Relaxed structures: amorphous Zn57Al18Si18Sn7 oxide

A learned potential made each cell by melting and quenching, and DFT then relaxed it at 0 K.

A cell of the glass, with its volume free (Al8O59Si8Sn3Zn25), relaxed in r2SCAN+rVV10:
103
Lattice="10.8638 0 0 0 10.8638 0 0 0 10.8638" pbc="T T T"
Zn 1.141 3.377 0.163
Zn 3.979 5.172 0.334
Zn 6.906 5.534 0.311
Si 9.006 7.744 0.361
O 0.711 10.238 0.502
Si 2.096 0.243 0.629
O 10.586 7.945 0.74
O 5.264 1.165 0.808
Zn 1.348 6.77 1.002
Zn 3.851 2.47 1.329
O 0.55 4.924 1.256
O 1.759 1.682 1.366
O 3.208 10.224 1.455
O 7.35 2.232 1.672
O 7.305 10.446 1.665
O 8.161 7.775 1.75
O 4.663 4.181 1.931
Si 6.458 0.923 1.953
O 7.496 5.194 2.043
Al 0.307 9.284 2.054
Zn 6.544 3.668 2.632
O 1.478 8.055 2.555
Si 0.567 4.638 2.846
Al 7.38 6.606 2.979
Zn 3.026 9.265 3.146
O 1.02 10.729 3.061
Al 1.453 1.634 3.244
O 0.306 3.07 3.172
O 6.253 8.034 3.244
Sn 7.849 9.386 3.209
O 9.816 9.499 3.191
O 5.784 0.683 3.402
O 3.179 2.148 3.502
O 1.983 5.105 3.485
Zn 3.657 4.206 3.567
O 10.396 5.628 3.591
O 3.783 7.402 3.561
Zn 1.933 6.936 4.147
O 5.956 5.874 4.296
Si 5.183 7.359 4.302
O 9.217 0.986 4.435
O 6.072 3.262 4.437
O 8.348 6.919 4.387
Al 10.625 10.76 4.377
Sn 4.34 0.998 4.663
Zn 9.999 2.687 4.824
Si 9.442 5.86 4.889
O 3.532 10.079 4.885
O 0.889 1.374 4.987
O 7.361 9.881 5.027
O 8.881 4.335 5.222
Si 5.734 4.55 5.334
O 4.094 4.633 5.433
O 5.153 7.888 5.808
O 10.804 9.801 5.818
Zn 8.062 0.597 5.908
O 1.843 7.597 5.898
O 10.16 6.483 6.163
O 4.481 1.828 6.416
Zn 3.413 8.549 6.444
Zn 6.602 8.95 6.477
O 6.557 4.635 6.743
Al 8.279 3.723 6.843
Zn 0.902 1.52 6.871
O 7.406 2.129 6.912
Zn 3.321 3.724 6.891
Al 0.626 7.125 7.033
O 9.987 2.744 7.051
Si 10.327 9.862 7.319
Al 5.853 1.502 7.512
O 8.729 10.082 7.451
O 6.099 10.619 7.606
O 1.955 2.789 7.812
O 8.934 4.899 8.037
Zn 0.312 4.106 8.065
O 1.202 5.867 8.121
O 10.863 8.482 8.086
O 0.115 0.215 8.235
Zn 8.163 6.558 8.247
O 7.043 8.015 8.152
O 3.853 4.929 8.294
O 3.501 7.824 8.271
Zn 9.613 1.658 8.824
Zn 5.655 4.459 8.763
Al 2.821 6.259 8.808
O 5.256 2.329 8.937
Sn 7.401 9.947 9.09
Zn 3.289 2.254 9.212
Zn 5.205 7.745 9.192
O 8.017 0.924 9.625
O 10.535 3.183 9.805
Zn 0 9.328 9.866
O 7.182 3.971 9.995
Zn 9.067 4.393 9.975
O 2.847 0.495 10.072
O 5.438 6.079 10.167
O 8.86 9.049 10.233
O 5.845 9.305 10.18
Zn 6.748 2.168 10.447
O 8.681 6.4 10.371
O 2.634 6.418 10.564
O 3.028 3.464 10.713
Zn 4.514 10.399 10.799

A cell of the glass, with its volume free (Al8O59Si8Sn3Zn25), relaxed in r2SCAN+rVV10:
103
Lattice="10.6147 0 0 0 10.6147 0 0 0 10.6147" pbc="T T T"
O 4.133 6.578 0.003
O 7.747 0.007 0.105
O 2.237 1.127 0.297
Zn 2.609 9.74 0.611
O 2.107 5.062 0.66
O 10.529 2.623 0.794
O 4.599 4.015 0.766
Zn 3.811 2.213 0.94
Sn 0.413 6.979 0.884
O 5.297 0.989 1.126
Zn 7.066 1.709 1.182
O 6.518 8.138 1.156
Al 4.856 7.519 1.313
O 9.174 7.98 1.259
O 7.49 5.032 1.532
Al 1.142 1.581 1.74
Zn 9.258 4.209 1.714
O 4.044 8.999 1.676
O 9.778 0.383 1.903
Zn 5.784 4.495 2.263
Zn 7.584 6.839 2.253
O 1.617 7.669 2.306
O 2.492 2.706 2.371
O 10.585 5.52 2.433
O 8.243 2.504 2.505
Zn 5.419 10.083 2.453
O 1.757 0.044 2.559
Zn 1.769 4.557 2.594
O 5.222 6.391 2.648
Zn 8.998 9.337 2.697
Si 9.361 1.473 3.043
O 0.17 2.18 3.346
Al 1.398 9.09 3.282
O 7.167 10.117 3.325
Zn 3.079 1.264 3.585
O 5.555 3.407 3.739
Zn 10.133 6.765 3.947
O 10.382 8.753 3.926
O 8.171 6.508 4.069
O 4.487 0.114 4.153
O 3.065 5.83 4.192
Al 4.643 6.55 4.287
O 8.974 0.779 4.463
O 1.061 4.313 4.559
Si 7.456 0.253 4.749
O 4.858 8.19 4.763
O 2.412 9.188 4.795
Al 0.798 2.634 4.919
Si 3.998 9.482 5.07
O 2.238 1.774 5.236
Si 6.181 3.132 5.157
Si 1.893 5.524 5.233
O 6.626 1.569 5.252
O 5.563 5.686 5.538
Al 7.338 5.936 5.484
O 0.839 6.714 5.504
O 7.557 4.06 5.637
Zn 0.972 8.595 6.042
O 7.384 9.907 6.04
O 10.201 2.488 6.141
O 4.964 3.222 6.33
Zn 3.513 2.029 6.557
Al 8.961 3.565 6.739
O 2.463 4.901 6.65
O 4.302 9.966 6.668
O 7.693 6.968 6.829
O 10.219 9.671 6.777
Zn 8.66 8.607 6.898
Zn 9.987 0.897 7.207
O 9.825 4.969 7.312
Sn 4.577 4.954 7.408
Zn 6.245 10.541 7.407
O 2.098 8.956 7.723
O 8.159 2.395 7.764
Al 0.99 4.901 7.799
O 4.389 6.872 7.815
O 2.788 0.982 7.933
Si 3.259 10.051 7.991
Zn 6.205 7.382 8.112
O 6.274 4.205 8.425
O 5.838 1.427 8.573
O 0.98 3.388 8.627
Si 6.873 2.677 8.727
Zn 9.328 6.333 8.698
O 1.128 6.371 8.662
O 6.527 9.188 8.811
Zn 2.734 7.366 8.949
O 9.3 8.316 8.908
Zn 0.363 9.276 8.861
O 10.502 0.585 9.065
O 3.526 4.451 9.056
Zn 1.519 1.691 9.22
O 3.905 9.717 9.426
O 7.391 6.66 9.545
Zn 5.589 10.588 10.052
O 7.452 2.884 10.246
Zn 0.569 4.106 10.337
Zn 7.176 4.935 10.255
Sn 7.861 8.583 10.299
O 1.368 8.437 10.368
O 9.906 5.567 10.5
Zn 9.408 1.07 10.558
Si 3.607 5.03 10.568

A cell of the glass, with its volume free (Al8O59Si8Sn3Zn25), relaxed in r2SCAN+rVV10:
103
Lattice="10.6394 0 0 0 10.6394 0 0 0 10.6394" pbc="T T T"
Si 7.544 6.14 0.14
O 0.092 8.036 0.261
Zn 7.265 3.235 0.392
O 7.41 9.96 0.417
Al 1.183 9.53 0.463
O 5.615 2.358 0.69
O 10.276 10.58 0.673
Zn 9.092 9.005 0.869
O 7.571 7.489 1.007
O 2.619 8.555 0.99
Zn 3.948 10.013 1
Si 9.998 1.465 1.072
O 2.771 2.935 1.146
O 0.031 5.019 1.167
O 8.435 1.83 1.314
O 7.779 4.93 1.265
O 2.077 0.331 1.392
Zn 6.67 0.884 1.691
Al 4.412 3.233 1.683
Al 6.316 8.586 1.719
O 4.989 4.852 1.85
Zn 0.481 6.848 1.832
O 5.44 10.121 2.274
O 0.033 2.006 2.472
O 5.098 7.416 2.493
Zn 2.187 1.695 2.746
Zn 0.342 3.975 2.694
Zn 3.147 8.188 2.814
Al 8.278 5.335 2.911
O 9.933 9.191 2.877
O 9.252 6.764 3.001
Si 5.189 5.888 3.053
O 1.862 6.783 3.198
O 6.824 2.167 3.325
O 4.26 2.458 3.293
O 7.35 8.738 3.279
Zn 8.752 2.199 3.512
Si 8.862 8.231 3.64
O 9.175 4.11 3.762
O 6.731 5.65 3.789
O 1.517 3.996 4.213
Zn 5.632 9.745 4.242
Zn 0.142 10.322 4.223
Si 5.559 2.364 4.301
O 4.24 5.6 4.301
O 3.527 9.488 4.306
O 1.557 1.05 4.462
O 9.24 0.797 4.745
Sn 2.316 5.78 4.883
O 5.362 1.01 5.208
O 9.103 8.136 5.245
Al 1.416 2.623 5.32
O 5.719 3.611 5.338
Zn 3.419 0.765 5.385
O 0.812 8.829 5.441
Al 6.566 5.151 5.558
O 0.328 6.155 5.595
Zn 9.765 4.628 5.692
Al 2.532 8.996 5.706
O 3.207 7.412 5.966
O 2.923 2.478 6.118
O 10.442 2.753 6.096
O 6.329 9.364 6.062
Si 9.458 1.381 6.261
Si 10.633 7.63 6.321
O 8.038 4.77 6.525
O 6.113 6.37 6.698
Zn 5.141 7.982 6.699
O 7.977 1.733 6.808
O 2.831 5.11 6.792
Zn 7.993 8.704 6.815
Zn 6.415 0.558 6.883
Zn 4.215 3.633 6.883
O 2.836 10.259 6.904
O 10.246 0.317 7.145
O 9.446 7.527 7.5
O 1.22 7.578 7.603
Al 2.824 6.771 7.721
Zn 1.329 0.665 7.765
Zn 7.432 3.343 7.772
O 5.56 2.944 8.033
Zn 7.587 6.367 8.061
O 4.045 8.04 8.302
O 2.115 2.384 8.63
Zn 2.169 4.298 8.616
O 0.393 5.071 8.671
O 7.292 8.385 8.704
O 6.181 0.083 8.787
Zn 3.378 9.747 8.784
Zn 10.632 7.106 9.121
O 3.072 5.872 9.266
Zn 5.264 1.754 9.428
O 8.34 3.364 9.476
O 1.563 10.311 9.51
Si 6.582 9.431 9.703
O 6.281 5.872 9.828
O 8.837 6.063 9.777
Zn 4.593 6.865 9.9
O 3.915 0.565 10.048
Sn 9.992 4.277 10.077
Sn 2.159 1.572 10.408
O 0.113 2.368 10.549
O 5.388 8.664 10.619

A cell of the glass, with its volume free (Al8O59Si8Sn3Zn25), relaxed in r2SCAN+rVV10:
103
Lattice="10.6349 0 0 0 10.6349 0 0 0 10.6349" pbc="T T T"
O 5.937 3.802 0.164
O 6.807 1.255 0.325
O 1.266 5.728 0.464
Si 1.522 4.08 0.744
Zn 8.209 7.975 0.653
O 4.836 9.178 0.675
O 3.668 6.557 0.862
O 1.767 8.315 1.075
Zn 9.309 3.235 1.282
O 3.022 3.839 1.272
Zn 5.372 7.467 1.318
O 9.542 1.305 1.396
Al 6.444 2.632 1.378
O 7.045 6.555 1.416
Si 2.166 6.787 1.435
O 1.881 0.611 1.587
Zn 3.869 0.54 1.711
O 0.463 3.686 1.906
O 9.28 8.648 2.15
O 5.066 2.065 2.299
O 7.695 3.472 2.353
Zn 1.312 9.574 2.536
Zn 8.841 10.539 2.74
Zn 7.535 5.339 2.805
O 5.116 4.961 2.901
O 1.791 6.252 2.934
Zn 0.77 1.787 2.987
Sn 3.927 3.447 3.133
O 9.261 6.173 3.269
O 5.131 7.75 3.346
O 7.497 0.917 3.542
Si 9.278 7.77 3.544
O 4.43 10.384 3.527
Zn 0.127 4.77 3.63
O 0.017 10.624 3.656
O 2.582 8.539 3.828
O 2.333 2.622 3.908
Si 4.156 8.893 4.032
Zn 8.326 2.509 4.113
Al 5.302 6.163 4.115
O 10.166 2.988 4.212
Zn 5.759 1.021 4.274
O 0.057 8.063 4.385
O 8.294 8.668 4.523
Al 1.561 7.079 4.556
O 6.894 5.733 4.779
O 4.678 2.567 4.947
O 0.743 5.608 5.264
O 4.066 6.04 5.306
Sn 10.075 9.822 5.432
Al 3.029 2.041 5.539
O 4.529 8.618 5.642
O 7.604 3.347 5.808
O 1.606 1.076 5.885
Zn 0.157 2.341 5.924
Si 7.429 4.927 6.105
O 6.388 0.242 6.162
O 9.381 0.957 6.203
O 2.181 7.519 6.22
Zn 7.11 9.044 6.162
Si 3.757 7.297 6.278
O 2.844 3.318 6.744
O 8.809 5.537 6.716
O 3.806 0.577 6.786
Al 10.604 5.329 6.792
Zn 7.703 1.745 6.984
O 8.915 9.122 7.049
O 0.751 9.674 6.956
Zn 4.681 3.683 7.125
O 6.16 5.053 7.227
O 6.812 7.518 7.347
Al 2.148 0.128 7.408
Si 5.314 0.532 7.396
O 0.321 3.692 7.462
O 4.252 6.951 7.766
O 5.727 2.083 7.851
Zn 8.744 7.458 7.983
Zn 1.307 8.051 7.972
Zn 9.895 10.594 8.028
O 0.275 6.47 8.118
Si 5.795 6.514 8.056
Al 2.072 3.168 8.364
O 1.741 1.405 8.594
O 5.65 10.154 8.576
O 8.734 1.606 8.74
O 2.456 9.4 8.705
Zn 9.846 3.162 8.983
O 3.634 3.877 9.052
O 5.829 6.221 9.612
Zn 4.858 2.457 9.707
O 8.714 6.911 9.789
Zn 10.307 5.914 9.937
O 10.352 10.279 9.873
O 1.106 3.425 9.963
Zn 1.39 0.619 10.342
O 9.077 4.31 10.319
Zn 3.221 9.033 10.344
Al 5.769 10.379 10.342
O 4.258 0.82 10.446
Zn 7.363 5.313 10.437
Sn 8.634 0.495 10.461
Zn 4.354 5.002 10.522
O 7.438 9.547 10.511

A cell of the glass, with its volume free (Al8O59Si8Sn3Zn25), relaxed in r2SCAN+rVV10:
103
Lattice="10.6709 0 0 0 10.6709 0 0 0 10.6709" pbc="T T T"
O 3.303 2.488 0.177
O 5.999 2.95 0.332
O 2.217 6.465 0.348
O 8.794 2.489 0.364
Zn 4.333 4.182 0.469
Zn 10.271 3.631 0.666
Si 3.103 7.821 0.654
O 5.05 10.542 0.712
O 0.857 2.136 1.239
Zn 9.523 9.33 1.169
O 2.205 8.991 1.299
Si 8.234 6.465 1.416
O 9.564 7.378 1.399
O 4.442 7.487 1.471
Zn 3.797 1.15 1.619
O 0.351 4.955 1.729
Si 1.799 5.621 1.726
O 6.94 7.535 1.663
Zn 8.418 1.454 1.897
O 5.57 5.073 1.873
O 2.989 4.576 2.086
Zn 6.429 9.546 2.154
O 8.235 10.228 2.216
Zn 6.152 3.355 2.373
O 8.28 5.373 2.597
Si 1.793 9.555 2.733
O 2.145 0.47 2.757
O 0.167 9.373 2.843
Al 0.839 1.677 2.919
O 1.748 6.806 2.861
O 4.354 2.401 2.992
Sn 5.726 6.584 3.123
Zn 10.496 7.364 3.075
O 7.145 2.073 3.344
O 9.811 1.59 3.398
O 5.351 9.994 3.627
Al 3.262 3.713 3.68
O 1.625 2.88 3.923
O 2.519 8.875 4.001
Zn 9.49 10.349 4.072
Zn 5.411 1.169 4.197
O 7.391 7.287 4.168
Al 8.301 5.507 4.416
Al 2.634 6.977 4.447
O 6.461 4.99 4.492
O 10.197 6.134 4.526
O 4.414 7.133 4.497
Al 8.333 2.297 4.667
O 9.188 3.857 4.728
O 2.378 5.145 4.664
Sn 0.489 4.351 4.754
O 4.349 3.635 5.217
Zn 4.909 9.038 5.221
O 9.556 8.696 5.293
O 0.443 0.315 5.51
O 8.397 0.786 5.631
Zn 1.804 9.772 5.56
Si 5.831 4.147 5.739
O 6.98 3.008 5.922
O 1.827 7.475 6.003
Sn 7.805 7.96 6.009
O 5.198 0.923 6.123
Zn 10.602 7.152 6.232
O 8.286 6.033 6.25
Zn 3.008 3.347 6.616
O 0.813 3.653 6.608
O 3.439 9.518 6.635
O 6.281 8.966 6.651
Zn 9.61 10.263 6.724
Zn 6.918 1.282 6.898
Zn 0.777 1.691 6.864
O 5.52 4.934 7.144
Al 3.976 0.432 7.238
O 2.682 1.566 7.194
Al 2.666 8.121 7.464
Zn 8.874 5.027 7.711
O 3.928 7.013 7.802
O 8.765 8.632 7.773
O 10.533 6.16 8.037
O 3.071 4.551 8.11
O 10.326 0.719 8.208
Si 4.372 5.529 8.184
O 1.262 8.901 8.205
Zn 1.129 4.688 8.371
Zn 7.181 9.517 8.445
O 8.365 3.563 8.62
O 7.313 0.791 8.746
O 4.65 0.13 8.864
Zn 10.182 7.803 8.986
Zn 9.019 1.827 9.138
Al 0.665 10.256 9.187
O 0.893 3.296 9.699
O 4.959 5.464 9.71
O 6.114 8.713 9.826
Zn 5.901 1.434 9.94
O 3.53 8.611 9.943
O 1.765 0.644 9.955
Si 4.79 9.644 10.015
O 10.196 9.334 10.129
Zn 7.475 3.976 10.288
Si 1.75 2.149 10.514
O 7.857 5.862 10.615
Zn 5.936 6.873 10.624

A cell of the glass, with its volume free (Al8O57Si7Sn3Zn25), relaxed in r2SCAN+rVV10:
100
Lattice="10.5742 0 0 0 10.5742 0 0 0 10.5742" pbc="T T T"
O 3.706 5.868 0.047
O 7.404 1.137 0.062
Zn 9.772 5.019 0.333
Si 7.718 7.247 0.316
Zn 0.726 7.552 0.316
O 7.25 8.83 0.332
O 4.806 1.043 0.372
O 9.329 7.058 0.455
Al 3.458 10.345 0.492
O 1.521 3.634 0.63
Al 10.296 10.325 0.737
O 10.505 1.51 0.844
O 1.089 9.323 1.11
O 4.089 3.734 1.413
Si 1.219 2.275 1.474
O 2.39 1.173 1.639
Sn 2.723 5.136 1.634
O 0.945 6.064 1.63
Zn 7.235 10.345 1.574
O 7.018 6.619 1.698
Zn 4.805 8.044 1.719
O 9.081 4.175 2.002
Zn 4.746 2.103 2.136
O 9.125 10.113 2.117
O 3.814 9.763 2.234
Zn 7.266 4.762 2.499
O 3.676 6.743 2.628
Zn 1.912 10.077 2.843
O 6.266 0.715 2.873
O 0.732 2.866 2.938
O 6.021 3.529 3.102
Si 9.849 3.532 3.291
Zn 0.015 6.586 3.261
O 6.05 8.565 3.319
Al 7.279 7.304 3.352
O 9.035 7.85 3.474
Si 9.4 9.465 3.597
Sn 4.856 10.263 3.918
Zn 6.936 2.155 4.024
O 8.918 2.436 4.023
O 2.801 4.906 3.974
O 0.336 9.794 4.009
O 4.233 1.772 4.059
Si 3.036 6.579 4.134
O 7.375 5.818 4.219
O 1.574 7.288 4.247
Zn 4.525 3.836 4.279
O 10.186 4.838 4.281
O 8.352 9.959 4.764
O 2.949 10.134 4.77
Zn 1.257 4.513 5.344
O 4.01 7.117 5.258
Zn 2.931 1.465 5.427
Zn 1.517 8.915 5.392
Zn 8.793 1.279 5.628
Zn 8.547 5.336 5.6
O 5.775 10.154 5.754
O 1.549 2.647 5.917
O 7.019 1.944 5.989
Al 7.283 9.251 6.04
O 4.738 4.232 6.14
O 6.47 7.73 6.452
O 10.297 0.915 6.679
O 1.766 5.658 6.723
Al 4.71 7.661 6.738
O 9.873 3.537 6.891
Si 0.389 2.354 7.037
O 4.186 1.566 7.081
O 0.831 8.737 7.149
Sn 6.001 3.147 7.158
O 9.226 6.237 7.184
O 7.419 4.561 7.322
Zn 3.444 5.078 7.324
Al 4.915 10.569 7.263
O 3.954 9.13 7.394
O 8.201 9.54 7.46
Zn 7.306 6.595 7.773
Zn 0.591 6.785 7.756
Zn 10.062 9.918 7.818
O 4.41 6.63 8.122
Al 9.183 4.615 8.156
Zn 2.215 9.302 8.412
O 0.956 2.288 8.543
Zn 2.921 1.842 8.64
O 5.98 0.248 8.661
O 3.291 3.741 8.774
O 0.069 5.365 9.129
O 5.839 2.843 9.206
Zn 1.459 4.119 9.236
O 1.898 7.571 9.327
Zn 7.678 9.735 9.264
O 2.68 0.182 9.519
O 8.813 3.706 9.642
O 7.101 6.503 9.627
Al 3.637 7.267 9.6
O 9.595 10.364 9.693
Si 5.989 1.342 9.88
Zn 9.164 1.936 10.016
Zn 4.584 4.154 10.155
O 4.165 8.672 10.549
